Relaxed structures: P-3m1 Sb2Te(0001) on Cmcm YGe(001)

6 cells of Sb2Te(0001) on 4 of YGe(001), with [11-20] along [100]; the film is strained by −0.9% and −4.7% in the plane and +4.5% along its normal. The learned potential PET-MAD placed the film on the substrate, for up to three pairs of terminations. DFT then relaxed up to 6 Å on each side of the interface, with the rest of the substrate held and the rest of the film rigid, and the same atoms of each slab alone.

The interface (24 Ge, 36 Sb, 18 Te and 24 Y atoms), relaxed in r2SCAN+rVV10:
102
Lattice="4.2763 0 0 0 21.3701 0 0 0 43.2" pbc="T T F"
Ge 0.004 4.721 7.324
Ge 2.142 10.063 7.324
Ge 0.004 15.406 7.324
Ge 2.142 20.748 7.324
Y 0.002 1.481 7.379
Y 2.14 6.824 7.379
Y 0.002 12.166 7.379
Y 2.14 17.509 7.379
Ge 2.139 0.96 9.339
Y 2.14 3.929 9.325
Ge 0.001 6.303 9.339
Y 0.002 9.272 9.325
Ge 2.139 11.645 9.339
Y 2.14 14.614 9.325
Ge 0.001 16.988 9.339
Y 0.002 19.957 9.325
Y 0.002 1.52 11.35
Y 2.14 6.862 11.35
Y 0.002 12.205 11.35
Y 2.14 17.547 11.35
Ge 0 4.486 11.36
Ge 2.139 9.829 11.36
Ge 0 15.171 11.36
Ge 2.139 20.514 11.36
Ge 2.14 1.036 13.301
Y 2.139 3.968 13.321
Ge 0.002 6.346 13.346
Y 0.001 9.311 13.343
Y 2.139 14.636 13.32
Ge 0.002 17.034 13.326
Y 0.001 19.981 13.318
Ge 2.14 11.696 13.353
Y 0.002 1.664 15.217
Ge 0.001 4.645 15.322
Y 2.14 7.029 15.342
Ge 0.001 15.279 15.317
Y 2.14 17.63 15.331
Ge 2.139 20.641 15.348
Ge 2.139 10.007 15.415
Y 0.001 12.294 15.372
Ge 2.141 1.197 17.072
Ge 0.001 6.319 17.206
Ge 0.002 16.823 17.349
Y 0 19.928 17.319
Ge 2.139 11.622 17.376
Y 2.14 14.766 17.407
Y 2.139 4.251 17.638
Y 0 9.435 17.686
Te 2.138 20.98 19.155
Te 2.137 7.769 19.471
Te 0.001 3.538 19.78
Te 0 10.932 20.455
Te 2.138 14.529 20.481
Te 4.276 18.289 20.454
Sb 2.14 1.195 21.512
Sb 0 5.77 21.594
Sb 2.139 9.519 21.912
Sb 2.138 17.066 22.117
Sb 4.275 13.349 22.29
Sb 0.001 20.739 22.386
Te 2.138 4.788 23.297
Te 2.138 12.07 24.089
Te 0 15.759 24.094
Te 0 8.512 24.232
Te 2.139 19.261 24.343
Te 0.001 1.564 24.359
Sb 2.138 0.324 26.176
Sb 4.276 3.885 26.176
Sb 2.138 7.447 26.176
Sb 4.276 11.009 26.176
Sb 2.138 14.57 26.176
Sb 4.276 18.132 26.176
Te 2.139 2.721 27.924
Te 0.001 6.283 27.924
Te 2.139 9.844 27.924
Te 0.001 13.406 27.924
Te 2.139 16.968 27.924
Te 0.001 20.529 27.924
Sb 4.274 1.482 30.651
Sb 2.135 5.043 30.651
Sb 4.274 8.605 30.651
Sb 2.135 12.167 30.651
Sb 4.274 15.728 30.651
Sb 2.135 19.29 30.651
Sb 2.137 0.331 32.222
Sb 4.275 3.893 32.222
Sb 2.137 7.455 32.222
Sb 4.275 11.017 32.222
Sb 2.137 14.578 32.222
Sb 4.275 18.14 32.222
Sb 2.138 2.751 34.605
Sb 0 6.313 34.605
Sb 2.138 9.875 34.605
Sb 0 13.436 34.605
Sb 2.138 16.998 34.605
Sb 0 20.56 34.605
Sb 4.275 1.599 36.176
Sb 2.137 5.161 36.176
Sb 4.275 8.722 36.176
Sb 2.137 12.284 36.176
Sb 4.275 15.846 36.176
Sb 2.137 19.407 36.176

The strained slab of P-3m1 Sb2Te(0001) alone (36 Sb and 18 Te atoms), relaxed in r2SCAN+rVV10:
54
Lattice="4.2763 0 0 0 21.3701 0 0 0 28.8" pbc="T T F"
Te 2.137 0.221 6.521
Te 4.275 3.783 6.522
Te 2.138 7.344 6.522
Te 4.276 10.904 6.521
Te 2.138 14.466 6.524
Te 4.276 18.03 6.523
Sb 2.137 2.611 8.248
Sb 0 6.174 8.248
Sb 2.138 9.735 8.248
Sb 0 13.294 8.248
Sb 2.138 16.858 8.248
Sb 4.275 20.421 8.248
Te 4.274 1.48 10.261
Te 2.137 5.041 10.261
Te 4.275 8.603 10.261
Te 2.137 12.164 10.261
Te 4.275 15.726 10.261
Te 2.136 19.288 10.261
Sb 2.135 0.339 12.27
Sb 4.274 3.9 12.27
Sb 2.135 7.462 12.27
Sb 4.274 11.024 12.27
Sb 2.135 14.585 12.27
Sb 4.274 18.147 12.27
Te 2.137 2.736 14.018
Te 4.275 6.298 14.018
Te 2.137 9.86 14.018
Te 4.275 13.421 14.018
Te 2.137 16.983 14.018
Te 4.275 20.545 14.018
Sb 4.271 1.497 16.746
Sb 2.133 5.058 16.746
Sb 4.271 8.62 16.746
Sb 2.133 12.182 16.746
Sb 4.271 15.743 16.746
Sb 2.133 19.305 16.746
Sb 2.135 0.346 18.316
Sb 4.273 3.908 18.316
Sb 2.135 7.47 18.316
Sb 4.273 11.032 18.316
Sb 2.135 14.593 18.316
Sb 4.273 18.155 18.316
Sb 2.136 2.766 20.699
Sb 4.274 6.328 20.699
Sb 2.136 9.89 20.699
Sb 4.274 13.451 20.699
Sb 2.136 17.013 20.699
Sb 4.274 20.575 20.699
Sb 4.273 1.614 22.271
Sb 2.135 5.176 22.271
Sb 4.273 8.737 22.271
Sb 2.135 12.299 22.271
Sb 4.273 15.861 22.271
Sb 2.135 19.422 22.271

The interface (24 Ge, 36 Sb, 18 Te and 24 Y atoms), relaxed in r2SCAN+rVV10:
102
Lattice="4.2763 0 0 0 21.3701 0 0 0 43.2" pbc="T T F"
Ge 0.004 4.721 7.435
Ge 2.142 10.063 7.435
Ge 0.004 15.406 7.435
Ge 2.142 20.748 7.435
Y 0.002 1.481 7.49
Y 2.14 6.824 7.49
Y 0.002 12.166 7.49
Y 2.14 17.509 7.49
Y 2.14 3.929 9.437
Y 0.002 9.272 9.437
Y 2.14 14.614 9.437
Y 0.002 19.957 9.437
Ge 2.139 0.96 9.451
Ge 0.001 6.303 9.451
Ge 2.139 11.645 9.451
Ge 0.001 16.988 9.451
Y 0.002 1.52 11.461
Ge 0 4.486 11.472
Y 2.14 6.862 11.461
Ge 2.139 9.829 11.472
Y 0.002 12.205 11.461
Ge 0 15.171 11.472
Y 2.14 17.547 11.461
Ge 2.139 20.514 11.472
Ge 2.139 1.023 13.422
Y 2.139 3.957 13.422
Ge 0.001 6.352 13.431
Y 0.001 9.282 13.43
Ge 2.139 11.675 13.431
Y 2.139 14.621 13.423
Ge 0.002 17.035 13.438
Y 0 19.973 13.481
Y 0.001 1.582 15.423
Ge 0 4.561 15.406
Y 2.138 6.964 15.407
Y 0 12.24 15.436
Ge 0.001 15.232 15.388
Ge 2.138 9.915 15.465
Y 2.139 17.609 15.483
Ge 2.138 20.567 15.585
Ge 2.139 1.101 17.362
Ge 4.275 6.222 17.361
Ge 2.138 11.519 17.435
Y 2.138 14.665 17.357
Y 2.137 4.114 17.496
Ge 0 16.772 17.473
Y 0 9.358 17.557
Y 4.276 19.948 17.573
Sb 2.135 7.309 19.301
Sb 4.274 3.374 19.722
Sb 2.134 21.079 19.773
Sb 4.269 10.83 20.239
Sb 4.269 17.896 20.312
Sb 2.129 14.221 20.412
Sb 2.134 4.877 21.043
Sb 4.271 8.174 21.306
Sb 4.271 1.014 21.357
Sb 2.131 11.8 21.91
Sb 4.268 15.471 21.854
Sb 2.13 18.946 21.971
Sb 2.13 2.286 24.089
Sb 4.268 5.838 24.132
Sb 2.129 9.38 24.11
Sb 4.268 12.988 24.146
Sb 2.13 16.597 24.102
Sb 4.268 20.099 24.15
Sb 4.268 3.442 25.709
Sb 2.13 7.003 25.709
Sb 4.268 10.565 25.709
Sb 2.13 14.127 25.709
Sb 4.268 17.688 25.709
Sb 2.13 21.25 25.709
Te 4.268 1.123 28.442
Te 2.13 4.684 28.442
Te 4.268 8.246 28.442
Te 2.13 11.808 28.442
Te 4.268 15.369 28.442
Te 2.13 18.931 28.442
Sb 2.131 2.289 30.189
Sb 4.269 5.85 30.189
Sb 2.131 9.412 30.189
Sb 4.269 12.974 30.189
Sb 2.131 16.535 30.189
Sb 4.269 20.097 30.189
Te 4.268 3.426 32.174
Te 2.129 6.988 32.174
Te 4.268 10.55 32.174
Te 2.129 14.111 32.174
Te 4.268 17.673 32.174
Te 2.129 21.235 32.174
Sb 4.273 1.007 34.192
Sb 2.134 4.569 34.192
Sb 4.273 8.131 34.192
Sb 2.134 11.692 34.192
Sb 4.273 15.254 34.192
Sb 2.134 18.816 34.192
Te 2.134 2.164 35.922
Te 4.272 5.726 35.922
Te 2.134 9.288 35.922
Te 4.272 12.849 35.922
Te 2.134 16.411 35.922
Te 4.272 19.973 35.922

The strained slab of P-3m1 Sb2Te(0001) alone (36 Sb and 18 Te atoms), relaxed in r2SCAN+rVV10:
54
Lattice="4.2763 0 0 0 21.3701 0 0 0 28.8" pbc="T T F"
Sb 2.123 0.026 6.478
Sb 4.263 3.588 6.478
Sb 2.124 7.15 6.477
Sb 4.262 10.711 6.478
Sb 2.123 14.273 6.478
Sb 4.261 17.835 6.478
Sb 4.262 1.19 8.044
Sb 2.125 4.753 8.044
Sb 4.262 8.314 8.043
Sb 2.123 11.876 8.044
Sb 4.261 15.438 8.044
Sb 2.123 18.999 8.044
Sb 2.124 2.341 10.492
Sb 4.262 5.902 10.492
Sb 2.124 9.464 10.492
Sb 4.262 13.026 10.492
Sb 2.124 16.587 10.492
Sb 4.262 20.149 10.492
Sb 4.261 3.501 12.057
Sb 2.123 7.063 12.057
Sb 4.261 10.625 12.057
Sb 2.123 14.186 12.057
Sb 4.261 17.748 12.057
Sb 2.123 21.31 12.057
Te 4.261 1.182 14.791
Te 2.123 4.744 14.791
Te 4.261 8.306 14.791
Te 2.123 11.867 14.791
Te 4.261 15.429 14.791
Te 2.123 18.991 14.791
Sb 2.124 2.348 16.538
Sb 4.262 5.91 16.538
Sb 2.124 9.472 16.538
Sb 4.262 13.033 16.538
Sb 2.124 16.595 16.538
Sb 4.262 20.157 16.538
Te 4.261 3.486 18.523
Te 2.123 7.048 18.523
Te 4.261 10.609 18.523
Te 2.123 14.171 18.523
Te 4.261 17.733 18.523
Te 2.123 21.294 18.523
Sb 4.266 1.067 20.541
Sb 2.128 4.629 20.541
Sb 4.266 8.19 20.541
Sb 2.128 11.752 20.541
Sb 4.266 15.314 20.541
Sb 2.128 18.875 20.541
Te 2.127 2.224 22.271
Te 4.265 5.786 22.271
Te 2.127 9.347 22.271
Te 4.265 12.909 22.271
Te 2.127 16.471 22.271
Te 4.265 20.032 22.271
